Relaxed crystal structures

MnCo5Ga2 (I4/mmm), relaxed in r2SCAN:
{"group": "I4/mmm", "cell": {"a": 4.063, "c": 11.256}, "sites": [["Mn", "2a", 0, 0, 0], ["Co", "2b", 0, 0, 0.5], ["Co", "8g", 0, 0.5, 0.1212], ["Ga", "4e", 0, 0, 0.2492]]}

MnCo5Ga2 (P4/mmm), relaxed in r2SCAN:
{"group": "P4/mmm", "cell": {"a": 4.017, "c": 5.728}, "sites": [["Mn", "1a", 0, 0, 0], ["Ga", "1c", 0.5, 0.5, 0], ["Ga", "1b", 0, 0, 0.5], ["Co", "1d", 0.5, 0.5, 0.5], ["Co", "4i", 0, 0.5, 0.2582]]}

Fe2Co3 (I4/mmm), relaxed in r2SCAN:
{"group": "I4/mmm", "cell": {"a": 2.826, "c": 14.147}, "sites": [["Fe", "4e", 0, 0, 0.399], ["Co", "2a", 0, 0, 0], ["Co", "4e", 0, 0, 0.199]]}

Sc3Co8Sn (P3m1), relaxed in r2SCAN:
{"group": "P3m1", "cell": {"a": 4.851, "c": 8.113}, "sites": [["Sc", "1a", 0, 0, 0], ["Sc", "1a", 0, 0, 0.3778], ["Sc", "1b", "1/3", "2/3", 0.5127], ["Co", "1c", "2/3", "1/3", 0.435], ["Co", "1c", "2/3", "1/3", 0.9442], ["Co", "3d", 0.4983, 0.5017, 0.1924], ["Co", "3d", 0.8346, 0.1654, 0.6883], ["Sn", "1b", "1/3", "2/3", 0.8811]]}

Sc3Co8Sn (R3m), relaxed in r2SCAN:
{"group": "R3m", "cell": {"a": 4.877, "c": 24.116}, "sites": [["Sn", "3a", 0, 0, 0], ["Sc", "3a", 0, 0, 0.1235], ["Sc", "3a", 0, 0, 0.5006], ["Sc", "3a", 0, 0, 0.6267], ["Co", "3a", 0, 0, 0.3121], ["Co", "3a", 0, 0, 0.8127], ["Co", "9b", 0.5009, 0.4991, 0.0636], ["Co", "9b", 0.5003, 0.4997, 0.5626]]}
